Relaxed structures from a DFT study of these cases:
- the reaction Hf(NEtMe)4 → Hf(NEtMe)3* + NEtMe* (Hf(NEtMe)4 = tetrakis(ethylmethylamido)hafnium) on bare Cu(111)
- the reaction Hf(NEtMe)4 → C12H31HfN4* + H* (by C-H scission; Hf(NEtMe)4 = tetrakis(ethylmethylamido)hafnium) on bare Cu(111)
- tetrakis(ethylmethylamido)hafnium adsorbed on bare Cu(111)

They can include metastable forms and reference structures, such as a clean host or a free molecule. Learned potentials proposed many of the starting structures, and made any amorphous part.

A slab (C12Cu108H32HfN4), relaxed in r2SCAN+rVV10 with the first 54 atoms held:
157
Lattice="13.0813 0 0 -6.5407 11.3288 0 0 0 30" pbc="T T F"
Cu 2.907 0 6
Cu 7.267 0 6
Cu 11.628 0 6
Cu 0.727 1.259 6
Cu 5.087 1.259 6
Cu 9.448 1.259 6
Cu -1.454 2.518 6
Cu 2.907 2.518 6
Cu 7.267 2.518 6
Cu 0.727 3.776 6
Cu 5.087 3.776 6
Cu 9.448 3.776 6
Cu -1.454 5.035 6
Cu 2.907 5.035 6
Cu 7.267 5.035 6
Cu -3.634 6.294 6
Cu 0.727 6.294 6
Cu 5.087 6.294 6
Cu -1.454 7.552 6
Cu 2.907 7.552 6
Cu 7.267 7.552 6
Cu -3.634 8.811 6
Cu 0.727 8.811 6
Cu 5.087 8.811 6
Cu -5.814 10.07 6
Cu -1.454 10.07 6
Cu 2.907 10.07 6
Cu 1.454 0 8.056
Cu 5.814 0 8.056
Cu 10.174 0 8.056
Cu -0.727 1.259 8.056
Cu 3.634 1.259 8.056
Cu 7.994 1.259 8.056
Cu 1.454 2.518 8.056
Cu 5.814 2.518 8.056
Cu 10.174 2.518 8.056
Cu -0.727 3.776 8.056
Cu 3.634 3.776 8.056
Cu 7.994 3.776 8.056
Cu -2.907 5.035 8.056
Cu 1.454 5.035 8.056
Cu 5.814 5.035 8.056
Cu -0.727 6.294 8.056
Cu 3.634 6.294 8.056
Cu 7.994 6.294 8.056
Cu -2.907 7.552 8.056
Cu 1.454 7.552 8.056
Cu 5.814 7.552 8.056
Cu -5.087 8.811 8.056
Cu -0.727 8.811 8.056
Cu 3.634 8.811 8.056
Cu -2.907 10.07 8.056
Cu 1.454 10.07 8.056
Cu 5.814 10.07 8.056
Cu 4.36 0.003 10.091
Cu 13.079 0 10.082
Cu 2.181 1.262 10.081
Cu 6.544 1.255 10.094
Cu 10.912 1.284 10.135
Cu -0.022 2.524 10.149
Cu 4.364 2.518 10.09
Cu 8.725 2.516 10.088
Cu 2.164 3.777 10.103
Cu 6.542 3.774 10.089
Cu 4.362 5.031 10.093
Cu 8.724 5.029 10.085
Cu -2.168 6.265 10.134
Cu 2.181 6.289 10.085
Cu 6.54 6.292 10.095
Cu 0 7.548 10.087
Cu 4.359 7.545 10.096
Cu -4.363 7.556 10.085
Cu -2.187 8.815 10.083
Cu 2.18 8.803 10.088
Cu 6.535 8.809 10.091
Cu -4.363 10.073 10.086
Cu -0.004 10.067 10.092
Cu 4.353 10.063 10.083
Cu 2.179 11.321 10.088
Cu -2.147 3.774 10.221
Cu -0.022 5.03 10.15
Cu 0.747 1.238 12.088
Cu 9.411 1.239 12.096
Cu 5.089 1.255 12.132
Cu 2.919 2.51 12.098
Cu 7.248 2.515 12.129
Cu 5.085 3.775 12.131
Cu 9.411 3.77 12.114
Cu 2.916 5.043 12.114
Cu 7.248 5.031 12.126
Cu 0.756 6.308 12.104
Cu 5.085 6.289 12.138
Cu 9.411 6.305 12.086
Cu -1.454 7.596 12.08
Cu 2.912 7.553 12.137
Cu 7.253 7.554 12.131
Cu -3.642 8.817 12.121
Cu 0.736 8.822 12.118
Cu 5.083 8.795 12.133
Cu -1.457 10.083 12.13
Cu 2.902 10.057 12.126
Cu 7.273 10.056 12.118
Cu -3.628 11.319 12.124
Cu 0.714 11.321 12.135
Cu 5.088 11.279 12.082
Cu 0.724 3.778 12.198
Cu 11.624 2.467 12.428
Cu -1.449 5.071 12.418
H 9.582 1.072 14.215
H -3.504 6.498 14.311
H -1.443 7.663 14.313
H 2.006 1.833 14.439
H 3.29 3.018 14.498
H 0.078 6.814 14.478
H 5.378 11.203 14.512
H 0.236 0.93 14.573
N 11.468 1.958 14.583
N -1.61 5.575 14.574
H 9.509 4.771 14.66
H 2.7 5.355 14.704
H 9.528 2.686 14.886
C -3.033 5.691 14.902
C -0.942 6.852 14.879
C 12.3 0.808 14.955
C 10.064 1.735 14.965
Hf -0.598 3.753 15.025
C 2.411 2.644 15.055
N 1.43 3.714 15.15
C 2.059 4.974 15.516
H 1.312 5.743 15.732
H 12.349 0.674 16.043
H -3.2 5.929 15.956
H 3.638 1.304 16.201
H 10.084 0.037 16.322
C 9.837 1.099 16.332
C 2.873 2.063 16.386
H 2.677 4.873 16.416
C -0.907 7.249 16.352
H -0.3 8.15 16.461
H 8.781 1.19 16.591
H -1.901 7.476 16.738
H 2.043 1.591 16.914
H 10.078 3.959 16.879
H 3.309 2.822 17.038
H -0.474 6.457 16.967
H 10.429 1.583 17.109
N -0.904 3.788 17.062
C -2.215 4.052 17.628
H 1.089 3.795 17.667
C 0.1 3.715 18.117
H -2.275 5.066 18.053
H 0.17 1.56 18.3
H 10.611 3.351 18.432
H -0.015 4.581 18.791
C 0.041 2.433 18.944
H -0.907 2.324 19.471
H 0.837 2.425 19.692

A slab (C12Cu108H32HfN4), relaxed in r2SCAN+rVV10 with the first 54 atoms held:
157
Lattice="13.0813 0 0 -6.5407 11.3288 0 0 0 30" pbc="T T F"
Cu 2.907 0 6
Cu 7.267 0 6
Cu 11.628 0 6
Cu 0.727 1.259 6
Cu 5.087 1.259 6
Cu 9.448 1.259 6
Cu -1.454 2.518 6
Cu 2.907 2.518 6
Cu 7.267 2.518 6
Cu 0.727 3.776 6
Cu 5.087 3.776 6
Cu 9.448 3.776 6
Cu -1.454 5.035 6
Cu 2.907 5.035 6
Cu 7.267 5.035 6
Cu -3.634 6.294 6
Cu 0.727 6.294 6
Cu 5.087 6.294 6
Cu -1.454 7.552 6
Cu 2.907 7.552 6
Cu 7.267 7.552 6
Cu -3.634 8.811 6
Cu 0.727 8.811 6
Cu 5.087 8.811 6
Cu -5.814 10.07 6
Cu -1.454 10.07 6
Cu 2.907 10.07 6
Cu 1.454 0 8.056
Cu 5.814 0 8.056
Cu 10.174 0 8.056
Cu -0.727 1.259 8.056
Cu 3.634 1.259 8.056
Cu 7.994 1.259 8.056
Cu 1.454 2.518 8.056
Cu 5.814 2.518 8.056
Cu 10.174 2.518 8.056
Cu -0.727 3.776 8.056
Cu 3.634 3.776 8.056
Cu 7.994 3.776 8.056
Cu -2.907 5.035 8.056
Cu 1.454 5.035 8.056
Cu 5.814 5.035 8.056
Cu -0.727 6.294 8.056
Cu 3.634 6.294 8.056
Cu 7.994 6.294 8.056
Cu -2.907 7.552 8.056
Cu 1.454 7.552 8.056
Cu 5.814 7.552 8.056
Cu -5.087 8.811 8.056
Cu -0.727 8.811 8.056
Cu 3.634 8.811 8.056
Cu -2.907 10.07 8.056
Cu 1.454 10.07 8.056
Cu 5.814 10.07 8.056
Cu 4.361 0.003 10.091
Cu 2.177 1.26 10.088
Cu 6.544 1.256 10.092
Cu 10.911 1.27 10.112
Cu 4.365 2.519 10.087
Cu 8.723 2.515 10.089
Cu -2.171 3.775 10.126
Cu 2.15 3.775 10.139
Cu 6.544 3.777 10.089
Cu 4.363 5.032 10.088
Cu 8.72 5.033 10.086
Cu -2.173 6.279 10.113
Cu 2.179 6.291 10.087
Cu 6.542 6.294 10.096
Cu -0.004 7.548 10.087
Cu 4.361 7.549 10.096
Cu -4.363 7.555 10.09
Cu -2.186 8.814 10.09
Cu 2.179 8.807 10.089
Cu 6.537 8.81 10.096
Cu -4.366 10.07 10.088
Cu -0.004 10.066 10.093
Cu 4.357 10.065 10.092
Cu 2.179 11.321 10.089
Cu 6.537 11.327 10.084
Cu 0.001 2.541 10.166
Cu 0 5.009 10.168
Cu 0.724 1.223 12.099
Cu 9.428 1.239 12.097
Cu 5.099 1.252 12.132
Cu 2.94 2.499 12.089
Cu 7.258 2.517 12.122
Cu 5.096 3.777 12.127
Cu 9.433 3.78 12.112
Cu 7.26 5.031 12.133
Cu 2.933 5.054 12.098
Cu 0.735 6.315 12.105
Cu 5.095 6.296 12.136
Cu 9.419 6.297 12.103
Cu -1.456 7.575 12.1
Cu 2.911 7.56 12.129
Cu 7.26 7.553 12.136
Cu -3.643 8.812 12.127
Cu 0.734 8.82 12.125
Cu 5.085 8.804 12.138
Cu -1.454 10.078 12.13
Cu 2.907 10.062 12.13
Cu 7.268 10.057 12.134
Cu -3.628 11.31 12.116
Cu 0.721 11.322 12.13
Cu 5.088 11.308 12.113
Cu 11.609 2.518 12.23
Cu -1.469 5.031 12.231
Cu 0.739 3.773 12.436
H -1.776 7.548 14.067
H 2.931 2.569 14.276
H 1.468 1.607 14.398
H 11.724 0.174 14.464
H 9.401 0.939 14.469
H 9.108 2.663 14.478
N 1.155 3.67 14.548
H 2.85 4.957 14.512
H 9.22 6.074 14.588
H 1.313 5.776 14.731
C 1.973 2.48 14.83
H -0.285 7.072 14.871
C 9.614 1.865 15.036
N 11.048 2.109 15.023
C 1.866 4.872 15.003
N -1.814 5.668 15.001
C -1.372 7.041 14.985
Hf -0.915 3.822 15.097
H 9.545 4.476 15.231
C 11.798 0.895 15.299
C 9.854 5.525 15.306
H -0.219 1.106 15.443
H -1.338 8.905 16.033
H 2.029 4.87 16.086
H 11.445 0.386 16.204
C -1.804 7.924 16.152
H -2.884 8.075 16.162
H 7.919 1.578 16.328
C 2.308 2.202 16.291
H 9.609 5.868 16.318
H 2.824 1.242 16.351
C 8.993 1.755 16.424
H 2.974 2.959 16.708
H 1.41 2.16 16.909
H 9.415 0.928 16.997
H 9.144 2.676 16.99
H 0.026 5.796 17.026
N -0.671 3.833 17.139
H -1.501 7.508 17.114
H 11.553 1.983 17.621
C -0.235 5.061 17.793
C -1.035 2.82 18.107
H 1.797 4.434 18.246
H -1.079 5.496 18.358
H -0.168 2.422 18.654
C 0.95 4.909 18.744
H -1.73 3.224 18.86
H 1.269 5.891 19.1
H 0.695 4.309 19.617

A slab (C12Cu108H32HfN4), relaxed in r2SCAN+rVV10 with the first 54 atoms held:
157
Lattice="13.0813 0 0 -6.5407 11.3288 0 0 0 30" pbc="T T F"
Cu 2.907 0 6
Cu 7.267 0 6
Cu 11.628 0 6
Cu 0.727 1.259 6
Cu 5.087 1.259 6
Cu 9.448 1.259 6
Cu -1.454 2.518 6
Cu 2.907 2.518 6
Cu 7.267 2.518 6
Cu 0.727 3.776 6
Cu 5.087 3.776 6
Cu 9.448 3.776 6
Cu -1.454 5.035 6
Cu 2.907 5.035 6
Cu 7.267 5.035 6
Cu -3.634 6.294 6
Cu 0.727 6.294 6
Cu 5.087 6.294 6
Cu -1.454 7.552 6
Cu 2.907 7.552 6
Cu 7.267 7.552 6
Cu -3.634 8.811 6
Cu 0.727 8.811 6
Cu 5.087 8.811 6
Cu -5.814 10.07 6
Cu -1.454 10.07 6
Cu 2.907 10.07 6
Cu 1.454 0 8.056
Cu 5.814 0 8.056
Cu 10.174 0 8.056
Cu -0.727 1.259 8.056
Cu 3.634 1.259 8.056
Cu 7.994 1.259 8.056
Cu 1.454 2.518 8.056
Cu 5.814 2.518 8.056
Cu 10.174 2.518 8.056
Cu -0.727 3.776 8.056
Cu 3.634 3.776 8.056
Cu 7.994 3.776 8.056
Cu -2.907 5.035 8.056
Cu 1.454 5.035 8.056
Cu 5.814 5.035 8.056
Cu -0.727 6.294 8.056
Cu 3.634 6.294 8.056
Cu 7.994 6.294 8.056
Cu -2.907 7.552 8.056
Cu 1.454 7.552 8.056
Cu 5.814 7.552 8.056
Cu -5.087 8.811 8.056
Cu -0.727 8.811 8.056
Cu 3.634 8.811 8.056
Cu -2.907 10.07 8.056
Cu 1.454 10.07 8.056
Cu 5.814 10.07 8.056
Cu 4.36 0 10.095
Cu 8.724 0.002 10.091
Cu 2.169 1.256 10.095
Cu 6.541 1.258 10.09
Cu -0.027 2.512 10.145
Cu 4.364 2.514 10.091
Cu 8.723 2.515 10.09
Cu 10.916 3.745 10.142
Cu 2.178 3.772 10.084
Cu 6.54 3.777 10.094
Cu -0.003 5.033 10.085
Cu 4.36 5.03 10.093
Cu 8.722 5.035 10.089
Cu -2.185 6.294 10.087
Cu 2.179 6.289 10.089
Cu 6.539 6.292 10.093
Cu 4.357 7.549 10.09
Cu -4.36 7.554 10.092
Cu -0.005 7.552 10.091
Cu -2.181 8.813 10.096
Cu 2.178 8.808 10.091
Cu 6.541 8.81 10.095
Cu -4.362 10.069 10.094
Cu -0.001 10.068 10.095
Cu 4.367 10.082 10.118
Cu 6.532 11.326 10.109
Cu 10.923 1.272 10.177
Cu 7.252 -0.001 12.124
Cu 0.713 1.247 12.145
Cu 5.085 1.257 12.131
Cu 9.433 1.256 12.121
Cu 2.912 2.522 12.099
Cu 7.255 2.515 12.121
Cu 0.742 3.783 12.092
Cu 5.086 3.772 12.135
Cu 9.43 3.785 12.1
Cu 2.91 5.035 12.13
Cu 7.261 5.035 12.134
Cu -1.455 5.058 12.093
Cu 0.729 6.303 12.117
Cu 5.087 6.278 12.128
Cu 9.444 6.296 12.128
Cu 2.899 7.541 12.121
Cu 7.274 7.541 12.123
Cu -1.458 7.557 12.134
Cu -3.632 8.806 12.134
Cu 0.715 8.807 12.128
Cu 5.088 8.779 12.108
Cu -5.806 10.064 12.126
Cu -1.456 10.068 12.138
Cu 2.888 10.062 12.104
Cu -3.626 11.317 12.12
Cu 5.107 11.321 12.237
Cu 11.612 2.511 12.545
H 1.765 1.6 14.19
H 5.058 8.552 14.221
H 2.956 9.833 14.184
H 8.937 2.259 14.376
H -0.508 4.844 14.374
H 0.604 3.48 14.523
H 10.191 4.494 14.451
N -1.461 2.958 14.68
H 7.361 9.572 14.705
H 9.457 0.105 14.941
H 2.77 0.366 14.913
C -0.341 3.888 14.898
H 3.801 2.64 14.951
C 3.342 10.432 15.041
C 10.404 3.659 15.144
N 4.786 10.452 15.071
C 2.164 1.257 15.164
C 5.298 9.103 15.167
C 9.175 2.795 15.304
Hf 12.19 0.971 15.399
H 7.1 7.957 15.367
C 6.781 9 15.438
H 8.308 3.42 15.533
C 3.074 2.348 15.715
H 4.735 8.553 15.94
H 2.921 9.963 15.943
N 1.044 0.888 16.008
H 2.5 3.234 15.998
H -0.212 4.131 15.963
H 9.304 2.069 16.109
H 10.632 4.131 16.111
H 7.03 9.374 16.432
H 3.632 2.005 16.588
H -4.312 10.925 17.185
C 1.484 0.396 17.304
N 11.418 1.063 17.273
H -0.758 2.955 17.477
H 4.344 10.402 17.553
H 8.738 0.366 17.657
H 1.945 1.185 17.911
H -5.9 11.324 17.866
C 11.683 2.269 18.038
C 10.834 0.018 18.098
H 10.771 2.82 18.302
C 9.393 0.282 18.526
H -0.871 2.032 18.973
H 4.912 11.219 19.002
H 9.306 1.202 19.106
H 2.486 10.792 19.149

A slab (C12Cu108H32HfN4), relaxed in r2SCAN+rVV10 with the first 54 atoms held:
157
Lattice="13.0813 0 0 -6.5407 11.3288 0 0 0 30" pbc="T T F"
Cu 2.907 0 6
Cu 7.267 0 6
Cu 11.628 0 6
Cu 0.727 1.259 6
Cu 5.087 1.259 6
Cu 9.448 1.259 6
Cu -1.454 2.518 6
Cu 2.907 2.518 6
Cu 7.267 2.518 6
Cu 0.727 3.776 6
Cu 5.087 3.776 6
Cu 9.448 3.776 6
Cu -1.454 5.035 6
Cu 2.907 5.035 6
Cu 7.267 5.035 6
Cu -3.634 6.294 6
Cu 0.727 6.294 6
Cu 5.087 6.294 6
Cu -1.454 7.552 6
Cu 2.907 7.552 6
Cu 7.267 7.552 6
Cu -3.634 8.811 6
Cu 0.727 8.811 6
Cu 5.087 8.811 6
Cu -5.814 10.07 6
Cu -1.454 10.07 6
Cu 2.907 10.07 6
Cu 1.454 0 8.056
Cu 5.814 0 8.056
Cu 10.174 0 8.056
Cu -0.727 1.259 8.056
Cu 3.634 1.259 8.056
Cu 7.994 1.259 8.056
Cu 1.454 2.518 8.056
Cu 5.814 2.518 8.056
Cu 10.174 2.518 8.056
Cu -0.727 3.776 8.056
Cu 3.634 3.776 8.056
Cu 7.994 3.776 8.056
Cu -2.907 5.035 8.056
Cu 1.454 5.035 8.056
Cu 5.814 5.035 8.056
Cu -0.727 6.294 8.056
Cu 3.634 6.294 8.056
Cu 7.994 6.294 8.056
Cu -2.907 7.552 8.056
Cu 1.454 7.552 8.056
Cu 5.814 7.552 8.056
Cu -5.087 8.811 8.056
Cu -0.727 8.811 8.056
Cu 3.634 8.811 8.056
Cu -2.907 10.07 8.056
Cu 1.454 10.07 8.056
Cu 5.814 10.07 8.056
Cu 4.357 0.003 10.088
Cu 13.078 0.003 10.088
Cu 2.184 1.261 10.09
Cu 6.539 1.258 10.095
Cu 10.894 1.258 10.086
Cu 0.001 2.518 10.086
Cu 4.36 2.518 10.095
Cu 8.72 2.52 10.089
Cu -2.172 3.797 10.135
Cu 2.182 3.78 10.089
Cu 6.54 3.772 10.092
Cu -0.031 5.032 10.138
Cu 4.361 5.033 10.094
Cu 8.727 5.05 10.118
Cu 2.175 6.29 10.091
Cu 6.538 6.291 10.09
Cu -4.351 7.541 10.107
Cu -0.014 7.551 10.11
Cu 4.361 7.55 10.092
Cu -2.173 8.796 10.102
Cu 2.182 8.807 10.09
Cu 6.539 8.815 10.085
Cu -4.358 10.068 10.089
Cu -0.001 10.069 10.091
Cu 4.358 10.067 10.088
Cu 2.176 11.324 10.093
Cu -2.173 6.267 10.205
Cu 2.905 0.004 12.129
Cu 7.267 0.01 12.13
Cu 0.739 1.246 12.116
Cu 5.086 1.264 12.133
Cu 9.44 1.254 12.121
Cu 2.913 2.513 12.137
Cu 7.259 2.512 12.135
Cu 11.636 2.488 12.086
Cu 0.752 3.757 12.103
Cu 5.08 3.774 12.136
Cu 9.421 3.766 12.112
Cu 2.909 5.035 12.13
Cu 7.246 5.028 12.116
Cu 0.736 6.3 12.11
Cu 5.077 6.291 12.132
Cu 2.914 7.549 12.127
Cu 7.239 7.56 12.091
Cu -3.632 8.824 12.108
Cu 0.744 8.828 12.104
Cu 5.077 8.812 12.129
Cu -5.816 10.075 12.116
Cu -1.459 10.092 12.102
Cu 2.913 10.076 12.129
Cu 5.086 11.314 12.119
Cu 9.435 6.311 12.246
Cu -1.456 7.561 12.218
Cu -1.45 4.997 12.47
H 0.586 9.088 14.091
H -0.872 1.906 14.238
H 7.275 5.303 14.403
H 10.101 3.343 14.486
N -1.341 4.648 14.538
H 7.001 7.628 14.534
H -4.671 8.653 14.473
H 0.654 3.873 14.618
H -1.661 10.249 14.564
H 0.526 5.607 14.796
N 8.802 6.653 14.985
H 0.875 7.583 14.951
N -1.093 8.259 15.04
C 0.326 8.525 15.027
C 10.993 3.496 15.105
C 0.033 4.665 15.059
Hf -2.222 6.544 15.07
C 7.954 7.84 15.052
C 11.749 2.182 15.197
C 8.006 5.46 15.219
H -2.952 9.24 15.19
H 8.622 4.561 15.27
C -1.884 9.449 15.294
H 11.052 1.383 15.457
H -0.54 2.208 15.948
H 10.655 3.761 16.119
H 0.045 4.547 16.149
H 1.967 9.41 16.077
H 0.506 10.387 16.139
H 7.431 5.527 16.152
C 0.881 9.363 16.174
H -1.721 9.853 16.301
H 6.986 9.181 16.437
C 7.665 8.326 16.467
H -4.493 8.634 16.961
N -2.013 6.228 17.094
H 0.03 6.756 17.094
H 7.201 7.547 17.075
H 0.635 8.937 17.148
H 9.189 5.396 17.417
C -0.774 6.523 17.793
C -2.995 5.637 17.989
H -2.612 4.679 18.384
H -0.443 5.661 18.393
H -0.867 7.378 18.476
H -3.709 7.504 18.831
C -3.391 6.517 19.173
H 8.865 6.061 19.721
H -2.565 6.65 19.873

A slab (C12Cu108H32HfN4), relaxed in r2SCAN+rVV10 with the first 54 atoms held:
157
Lattice="13.0813 0 0 -6.5407 11.3288 0 0 0 30" pbc="T T F"
Cu 2.907 0 6
Cu 7.267 0 6
Cu 11.628 0 6
Cu 0.727 1.259 6
Cu 5.087 1.259 6
Cu 9.448 1.259 6
Cu -1.454 2.518 6
Cu 2.907 2.518 6
Cu 7.267 2.518 6
Cu 0.727 3.776 6
Cu 5.087 3.776 6
Cu 9.448 3.776 6
Cu -1.454 5.035 6
Cu 2.907 5.035 6
Cu 7.267 5.035 6
Cu -3.634 6.294 6
Cu 0.727 6.294 6
Cu 5.087 6.294 6
Cu -1.454 7.552 6
Cu 2.907 7.552 6
Cu 7.267 7.552 6
Cu -3.634 8.811 6
Cu 0.727 8.811 6
Cu 5.087 8.811 6
Cu -5.814 10.07 6
Cu -1.454 10.07 6
Cu 2.907 10.07 6
Cu 1.454 0 8.056
Cu 5.814 0 8.056
Cu 10.174 0 8.056
Cu -0.727 1.259 8.056
Cu 3.634 1.259 8.056
Cu 7.994 1.259 8.056
Cu 1.454 2.518 8.056
Cu 5.814 2.518 8.056
Cu 10.174 2.518 8.056
Cu -0.727 3.776 8.056
Cu 3.634 3.776 8.056
Cu 7.994 3.776 8.056
Cu -2.907 5.035 8.056
Cu 1.454 5.035 8.056
Cu 5.814 5.035 8.056
Cu -0.727 6.294 8.056
Cu 3.634 6.294 8.056
Cu 7.994 6.294 8.056
Cu -2.907 7.552 8.056
Cu 1.454 7.552 8.056
Cu 5.814 7.552 8.056
Cu -5.087 8.811 8.056
Cu -0.727 8.811 8.056
Cu 3.634 8.811 8.056
Cu -2.907 10.07 8.056
Cu 1.454 10.07 8.056
Cu 5.814 10.07 8.056
Cu 0.001 -0.001 10.106
Cu 4.362 -0.001 10.101
Cu 2.179 1.254 10.105
Cu 6.542 1.257 10.098
Cu 10.896 1.258 10.09
Cu -0.002 2.516 10.093
Cu 4.362 2.516 10.098
Cu 8.719 2.517 10.096
Cu -2.183 3.78 10.101
Cu 2.179 3.776 10.096
Cu 6.542 3.775 10.099
Cu -0.004 5.035 10.104
Cu 4.363 5.032 10.096
Cu 8.719 5.036 10.099
Cu -2.182 6.294 10.103
Cu 2.178 6.293 10.098
Cu 6.54 6.291 10.098
Cu -0.001 7.55 10.104
Cu 4.359 7.548 10.096
Cu 8.718 7.552 10.098
Cu -2.18 8.812 10.097
Cu 2.179 8.809 10.099
Cu 6.54 8.811 10.103
Cu -4.361 10.07 10.104
Cu 0.001 10.069 10.098
Cu 4.358 10.065 10.095
Cu 2.178 11.324 10.097
Cu 2.916 -0.001 12.141
Cu 0.721 1.272 12.142
Cu 5.092 1.259 12.136
Cu 9.438 1.255 12.125
Cu 2.913 2.519 12.127
Cu 7.266 2.515 12.141
Cu 11.623 2.513 12.119
Cu 0.725 3.766 12.127
Cu 5.09 3.774 12.136
Cu 9.44 3.773 12.134
Cu -1.461 5.036 12.149
Cu 2.914 5.035 12.12
Cu 7.265 5.031 12.141
Cu 0.73 6.291 12.14
Cu 5.087 6.291 12.138
Cu 9.441 6.291 12.137
Cu 7.264 7.544 12.136
Cu -1.453 7.554 12.137
Cu 2.908 7.552 12.137
Cu -3.63 8.802 12.132
Cu 0.728 8.809 12.14
Cu 5.079 8.804 12.131
Cu -1.449 10.066 12.136
Cu 2.903 10.067 12.138
Cu 7.267 10.064 12.139
Cu 0.725 11.325 12.139
Cu 5.072 11.326 12.114
H -5.747 10.283 14.157
H 1.188 5.257 14.297
H 2.825 0.177 14.401
H -1.229 5.115 14.375
H 11.34 1.884 14.594
H 2.61 3.275 14.79
H 5.86 10.86 14.938
H 10.267 0.571 15.076
C 6.914 10.636 15.139
H 9.783 2.265 15.322
H 3.416 4.768 15.251
C 1.261 4.864 15.344
C 2.499 0.377 15.45
C 10.631 1.565 15.384
C -1.107 4.806 15.443
N 1.066 0.513 15.53
C 2.571 4.119 15.49
N 0.106 4.051 15.633
H -1.995 4.231 15.712
H 6.496 8.595 15.685
H 3.005 1.29 15.767
H -1.108 5.74 16.024
H 1.26 5.767 15.978
C 6.999 9.466 16.112
H -3.651 10.877 16.056
H -5.049 9.184 16.322
Hf 0.099 2.124 16.409
H 2.706 3.742 16.509
N 11.266 1.554 16.687
H 6.508 9.722 17.055
H 9.918 0.17 17.478
C 10.358 1.146 17.737
H 9.513 1.852 17.791
H 3.623 1.412 18.188
N 1.01 2.304 18.206
H 1.386 0.263 18.344
H 0.543 4.336 18.427
C 1.595 1.174 18.916
C 1.083 3.546 18.954
H 11.844 0.318 19.069
C 11.037 1.054 19.089
C 3.102 1.281 19.139
H 2.114 3.895 19.098
H 11.47 2.014 19.377
H 3.479 0.373 19.612
H 3.357 2.121 19.786
H 10.32 0.755 19.855
H 1.094 1.053 19.89
H 0.632 3.436 19.951
